Relaxed structures: R-3m RbNdO2(10-14) on P-4m2 InGaP2(100) [zincblende (110)]

3 cells of RbNdO2(10-14) on 4 of InGaP2(100), with [20-2-1] along [010]; the film is strained by +4.7% and +2.8% in the plane and −2.5% along its normal. The learned potential PET-MAD placed the film on the substrate, for up to three pairs of terminations. DFT then relaxed up to 6 Å on each side of the interface, with the rest of the substrate held and the rest of the film rigid, and the same atoms of each slab alone.

The interface (24 Ga, 24 In, 21 Nd, 42 O, 48 P and 21 Rb atoms), relaxed in r2SCAN+rVV10:
180
Lattice="7.9693 0 0 0 11.4185 0 0 0 56" pbc="T T F"
P 3.98 1.449 7.479
P 7.965 1.449 7.479
P 3.98 7.159 7.479
P 7.965 7.159 7.479
Ga 1.989 2.497 8.173
Ga 5.973 2.497 8.173
Ga 1.989 8.206 8.173
Ga 5.973 8.206 8.173
In 0.002 0.016 9.616
In 3.986 0.016 9.616
In 0.002 5.725 9.616
In 3.986 5.725 9.616
P 1.992 4.179 9.791
P 5.977 4.179 9.791
P 1.992 9.888 9.791
P 5.977 9.888 9.791
P 0.002 1.523 11.7
P 3.986 1.523 11.7
P 0.002 7.232 11.7
P 3.986 7.232 11.7
Ga 1.995 2.837 11.764
Ga 5.979 2.837 11.764
Ga 1.995 8.547 11.764
Ga 5.979 8.547 11.764
In 0 0 13.723
In 3.985 0 13.723
P 1.992 4.161 13.723
P 5.977 4.161 13.723
In 0 5.709 13.723
In 3.985 5.709 13.723
P 1.992 9.87 13.723
P 5.977 9.87 13.723
P 0 1.548 15.715
P 3.985 1.548 15.715
Ga 1.992 2.855 15.715
Ga 5.977 2.855 15.715
P 0 7.257 15.715
P 3.985 7.257 15.715
Ga 1.992 8.564 15.715
Ga 5.977 8.564 15.715
In 0 0 17.707
In 3.985 0 17.707
P 1.992 4.161 17.707
P 5.977 4.161 17.707
In 0 5.709 17.707
In 3.985 5.709 17.707
P 1.992 9.87 17.707
P 5.977 9.87 17.707
P 0 1.548 19.7
P 3.985 1.548 19.7
Ga 1.992 2.855 19.7
Ga 5.977 2.855 19.7
P 0 7.257 19.7
P 3.985 7.257 19.7
Ga 1.992 8.564 19.7
Ga 5.977 8.564 19.7
In 0 0 21.692
In 3.985 0 21.692
P 1.992 4.161 21.692
P 5.977 4.161 21.692
In 0 5.709 21.692
In 3.985 5.709 21.692
P 1.992 9.87 21.692
P 5.977 9.87 21.692
P 0 1.548 23.684
P 3.985 1.548 23.684
Ga 1.992 2.855 23.684
Ga 5.977 2.855 23.684
P 0 7.257 23.684
P 3.985 7.257 23.684
Ga 1.992 8.564 23.684
Ga 5.977 8.564 23.684
In 3.974 5.657 25.639
P 1.982 9.927 25.619
P 5.977 9.925 25.628
In 3.978 0.062 25.71
P 1.964 4.122 25.677
P 5.989 4.127 25.686
In 7.965 5.701 25.701
In 7.964 0.075 25.771
Ga 1.954 8.589 27.55
Ga 5.997 8.555 27.54
P 3.971 7.296 27.576
Ga 1.883 2.923 27.748
Ga 6.057 2.903 27.746
P 7.967 7.266 27.689
P 3.97 1.672 27.753
P 7.954 1.475 27.926
In 3.989 5.418 29.194
In 3.967 11.065 29.185
P 5.891 9.616 29.606
P 1.996 9.675 29.605
P 1.902 4.2 29.72
P 6.045 4.163 29.741
In 7.952 5.92 29.852
In 7.917 11.06 29.864
O 7.724 6.76 31.823
Rb 2.208 1.637 32.05
O 7.817 11.204 31.997
Rb 2.486 8.827 32.541
Nd 6.185 8.863 32.522
Nd 6.221 1.442 32.633
Nd 6.245 4.981 32.664
Rb 2.352 5.158 32.664
O 7.685 3.205 32.781
O 4.638 3.237 32.917
O 4.765 7.085 32.865
O 4.804 10.721 32.85
O 6.102 1.289 34.925
O 6.24 8.897 34.858
O 6.12 5.145 34.989
Rb 0.64 10.906 35.005
Nd 4.509 3.198 35.219
Rb 0.61 6.999 35.191
Nd 4.598 7.02 35.216
Nd 4.551 10.832 35.161
Rb 0.567 3.163 35.262
O 3.011 1.293 35.421
O 3.011 5.152 35.428
O 3.023 8.916 35.407
O 4.421 3.266 37.587
O 4.421 7.072 37.587
O 4.421 10.879 37.587
Nd 2.823 1.285 37.799
Rb 6.803 1.278 37.802
Nd 2.823 5.091 37.799
Rb 6.803 5.084 37.802
Nd 2.823 8.897 37.799
Rb 6.803 8.89 37.802
O 1.215 3.106 38.013
O 1.215 6.912 38.013
O 1.215 10.718 38.013
O 2.67 1.363 40.168
O 2.67 5.169 40.168
O 2.67 8.976 40.168
Nd 1.072 3.188 40.38
Rb 5.052 3.181 40.383
Nd 1.072 6.994 40.38
Rb 5.052 6.987 40.383
Nd 1.072 10.8 40.38
Rb 5.052 10.793 40.383
O 7.434 1.203 40.594
O 7.434 5.009 40.594
O 7.434 8.815 40.594
O 0.919 3.266 42.749
O 0.919 7.072 42.749
O 0.919 10.879 42.749
Rb 3.301 1.278 42.965
Nd 7.29 1.285 42.961
Rb 3.301 5.084 42.965
Nd 7.29 5.091 42.961
Rb 3.301 8.89 42.965
Nd 7.29 8.897 42.961
O 5.683 3.106 43.175
O 5.683 6.912 43.175
O 5.683 10.718 43.175
O 7.075 1.257 45.406
O 7.075 5.063 45.406
O 7.075 8.869 45.406
Rb 1.444 3.162 45.586
Nd 5.513 3.16 45.641
Rb 1.444 6.968 45.586
Nd 5.513 6.966 45.641
Rb 1.444 10.774 45.586
Nd 5.513 10.772 45.641
O 3.883 1.252 45.844
O 3.883 5.059 45.844
O 3.883 8.865 45.844
O 5.255 3.161 47.983
O 5.255 6.967 47.983
O 5.255 10.773 47.983
Nd 3.578 1.251 48.142
Nd 3.578 5.057 48.142
Nd 3.578 8.863 48.142
O 2.148 3.164 48.254
O 2.148 6.97 48.254
O 2.148 10.777 48.254
Rb 7.615 1.262 48.428
Rb 7.615 5.068 48.428
Rb 7.615 8.875 48.428

The strained slab of R-3m RbNdO2(10-14) alone (21 Nd, 42 O and 21 Rb atoms), relaxed in r2SCAN+rVV10:
84
Lattice="7.9693 0 0 0 11.4185 0 0 0 30.24" pbc="T T F"
Rb 2.307 1.339 7.166
Rb 2.307 5.145 7.166
Rb 2.307 8.951 7.166
O 7.702 3.247 7.338
O 7.702 7.053 7.338
O 7.702 10.859 7.338
Nd 6.296 1.344 7.491
Nd 6.296 5.15 7.491
Nd 6.296 8.957 7.491
O 4.645 3.249 7.586
O 4.645 7.055 7.586
O 4.645 10.861 7.586
O 6.027 1.345 9.728
O 6.027 5.151 9.728
O 6.027 8.957 9.728
Nd 4.418 3.246 9.916
Nd 4.418 7.052 9.916
Nd 4.418 10.858 9.916
Rb 0.521 3.239 9.958
Rb 0.521 7.045 9.958
Rb 0.521 10.851 9.958
O 2.893 1.345 10.134
O 2.893 5.151 10.134
O 2.893 8.957 10.134
O 4.297 3.296 12.325
O 4.297 7.102 12.325
O 4.297 10.908 12.325
Nd 2.699 1.315 12.537
Rb 6.679 1.308 12.54
Nd 2.699 5.121 12.537
Rb 6.679 5.114 12.54
Nd 2.699 8.927 12.537
Rb 6.679 8.92 12.54
O 1.091 3.135 12.75
O 1.091 6.941 12.75
O 1.091 10.748 12.75
O 2.546 1.393 14.906
O 2.546 5.199 14.906
O 2.546 9.005 14.906
Nd 0.948 3.218 15.118
Rb 4.928 3.211 15.121
Nd 0.948 7.024 15.118
Rb 4.928 7.017 15.121
Nd 0.948 10.83 15.118
Rb 4.928 10.823 15.121
O 7.31 1.232 15.331
O 7.31 5.038 15.331
O 7.31 8.845 15.331
O 0.795 3.296 17.487
O 0.795 7.102 17.487
O 0.795 10.908 17.487
Rb 3.177 1.308 17.702
Nd 7.167 1.315 17.699
Rb 3.177 5.114 17.702
Nd 7.167 5.121 17.699
Rb 3.177 8.92 17.702
Nd 7.167 8.927 17.699
O 5.559 3.135 17.913
O 5.559 6.941 17.913
O 5.559 10.748 17.913
O 6.95 1.286 20.144
O 6.95 5.093 20.144
O 6.95 8.899 20.144
Rb 1.32 3.191 20.324
Rb 1.32 6.998 20.324
Rb 1.32 10.804 20.324
Nd 5.389 3.19 20.379
Nd 5.389 6.996 20.379
Nd 5.389 10.802 20.379
O 3.759 1.282 20.581
O 3.759 5.088 20.581
O 3.759 8.894 20.581
O 5.131 3.191 22.721
O 5.131 6.997 22.721
O 5.131 10.803 22.721
Nd 3.454 1.281 22.88
Nd 3.454 5.087 22.88
Nd 3.454 8.893 22.88
O 2.024 3.194 22.992
O 2.024 7 22.992
O 2.024 10.806 22.992
Rb 7.491 1.292 23.166
Rb 7.491 5.098 23.166
Rb 7.491 8.904 23.166

The interface (24 Ga, 24 In, 21 Nd, 42 O, 48 P and 21 Rb atoms), relaxed in r2SCAN+rVV10:
180
Lattice="7.9693 0 0 0 11.4185 0 0 0 56" pbc="T T F"
P 1.987 3.951 7.423
P 5.971 3.951 7.423
P 1.987 9.66 7.423
P 5.971 9.66 7.423
In 3.978 5.305 7.989
In 7.963 5.305 7.989
In 3.978 11.014 7.989
In 7.963 11.014 7.989
Ga 1.994 2.845 9.533
Ga 5.979 2.845 9.533
Ga 1.994 8.554 9.533
Ga 5.979 8.554 9.533
P 0.001 1.534 9.562
P 3.986 1.534 9.562
P 0.001 7.243 9.562
P 3.986 7.243 9.562
P 1.992 4.134 11.562
P 5.976 4.134 11.562
In 0.001 5.697 11.595
In 3.986 5.697 11.595
P 1.992 9.843 11.562
P 5.976 9.843 11.562
In 0.001 11.406 11.595
In 3.986 11.406 11.595
P 0 1.548 13.563
P 3.985 1.548 13.563
Ga 1.992 2.855 13.563
Ga 5.977 2.855 13.563
P 0 7.257 13.563
P 3.985 7.257 13.563
Ga 1.992 8.564 13.563
Ga 5.977 8.564 13.563
In 0 0 15.556
In 3.985 0 15.556
P 1.992 4.161 15.556
P 5.977 4.161 15.556
In 0 5.709 15.556
In 3.985 5.709 15.556
P 1.992 9.87 15.556
P 5.977 9.87 15.556
P 0 1.548 17.548
P 3.985 1.548 17.548
Ga 1.992 2.855 17.548
Ga 5.977 2.855 17.548
P 0 7.257 17.548
P 3.985 7.257 17.548
Ga 1.992 8.564 17.548
Ga 5.977 8.564 17.548
In 0 0 19.54
In 3.985 0 19.54
P 1.992 4.161 19.54
P 5.977 4.161 19.54
In 0 5.709 19.54
In 3.985 5.709 19.54
P 1.992 9.87 19.54
P 5.977 9.87 19.54
P 0 1.548 21.533
P 3.985 1.548 21.533
Ga 1.992 2.855 21.533
Ga 5.977 2.855 21.533
P 0 7.257 21.533
P 3.985 7.257 21.533
Ga 1.992 8.564 21.533
Ga 5.977 8.564 21.533
In 0 0 23.525
In 3.985 0 23.525
P 1.992 4.161 23.525
P 5.977 4.161 23.525
In 0 5.709 23.525
In 3.985 5.709 23.525
P 1.992 9.87 23.525
P 5.977 9.87 23.525
P 0.009 1.547 25.538
P 3.977 1.553 25.535
Ga 5.98 2.847 25.497
P 3.979 7.225 25.546
Ga 1.993 8.542 25.471
Ga 5.97 8.539 25.469
Ga 1.988 2.886 25.57
P 7.967 7.234 25.554
P 2.003 9.905 27.428
P 5.979 9.929 27.394
P 5.987 4.191 27.488
In 0.019 0.039 27.592
In 3.975 0.062 27.601
P 1.978 4.105 27.648
In 0.049 5.699 27.599
In 3.938 5.67 27.575
Ga 2.007 8.228 29.027
Ga 6.006 8.235 28.958
Ga 5.95 2.471 29.086
P 7.91 1.416 29.682
P 3.963 1.477 29.675
P 0.005 7.198 29.735
P 4.022 7.192 29.654
Ga 1.929 2.788 29.76
O 1.856 3.517 31.42
Rb 4.314 4.856 32.163
Nd 0.291 4.92 32.638
Rb 4.35 8.556 32.626
Nd 0.177 0.709 32.673
Rb 4.372 0.705 32.693
O 1.757 10.443 32.678
O 1.798 6.699 32.789
Nd 0.397 8.504 32.789
O 6.89 2.844 32.913
O 6.707 6.662 32.934
O 6.678 10.451 32.932
O 0.163 0.909 34.994
O 0.191 4.739 34.969
O 0.124 8.549 35.068
Rb 2.667 2.903 35.227
Nd 6.587 2.852 35.204
Rb 2.599 6.621 35.314
Nd 6.523 6.626 35.259
Rb 2.547 10.437 35.308
Nd 6.54 10.429 35.31
O 5.001 0.935 35.477
O 5.003 4.718 35.476
O 5.004 8.548 35.488
O 6.425 2.782 37.655
O 6.425 6.589 37.655
O 6.425 10.395 37.655
Rb 0.837 0.965 37.87
Nd 4.827 0.958 37.867
Rb 0.837 4.771 37.87
Nd 4.827 4.764 37.867
Rb 0.837 8.577 37.87
Nd 4.827 8.57 37.867
O 3.219 2.943 38.081
O 3.219 6.749 38.081
O 3.219 10.555 38.081
O 4.674 0.879 40.236
O 4.674 4.686 40.236
O 4.674 8.492 40.236
Nd 3.076 2.861 40.448
Nd 3.076 6.667 40.448
Nd 3.076 10.473 40.448
Rb 7.056 2.868 40.452
Rb 7.056 6.674 40.452
Rb 7.056 10.48 40.452
O 1.468 1.04 40.662
O 1.468 4.846 40.662
O 1.468 8.652 40.662
O 2.923 2.782 42.817
O 2.923 6.589 42.817
O 2.923 10.395 42.817
Nd 1.325 0.958 43.029
Rb 5.305 0.965 43.033
Nd 1.325 4.764 43.029
Rb 5.305 4.771 43.033
Nd 1.325 8.57 43.029
Rb 5.305 8.577 43.033
O 7.687 2.943 43.243
O 7.687 6.749 43.243
O 7.687 10.555 43.243
O 1.109 0.986 45.474
O 1.109 4.792 45.474
O 1.109 8.598 45.474
Rb 3.448 2.887 45.655
Nd 7.517 2.889 45.709
Rb 3.448 6.693 45.655
Nd 7.517 6.695 45.709
Rb 3.448 10.499 45.655
Nd 7.517 10.501 45.709
O 5.887 0.99 45.912
O 5.887 4.796 45.912
O 5.887 8.602 45.912
O 7.259 2.888 48.051
O 7.259 6.694 48.051
O 7.259 10.5 48.051
Nd 5.581 0.992 48.21
Nd 5.581 4.798 48.21
Nd 5.581 8.604 48.21
O 4.152 2.884 48.322
O 4.152 6.691 48.322
O 4.152 10.497 48.322
Rb 1.649 0.98 48.496
Rb 1.649 4.787 48.496
Rb 1.649 8.593 48.496
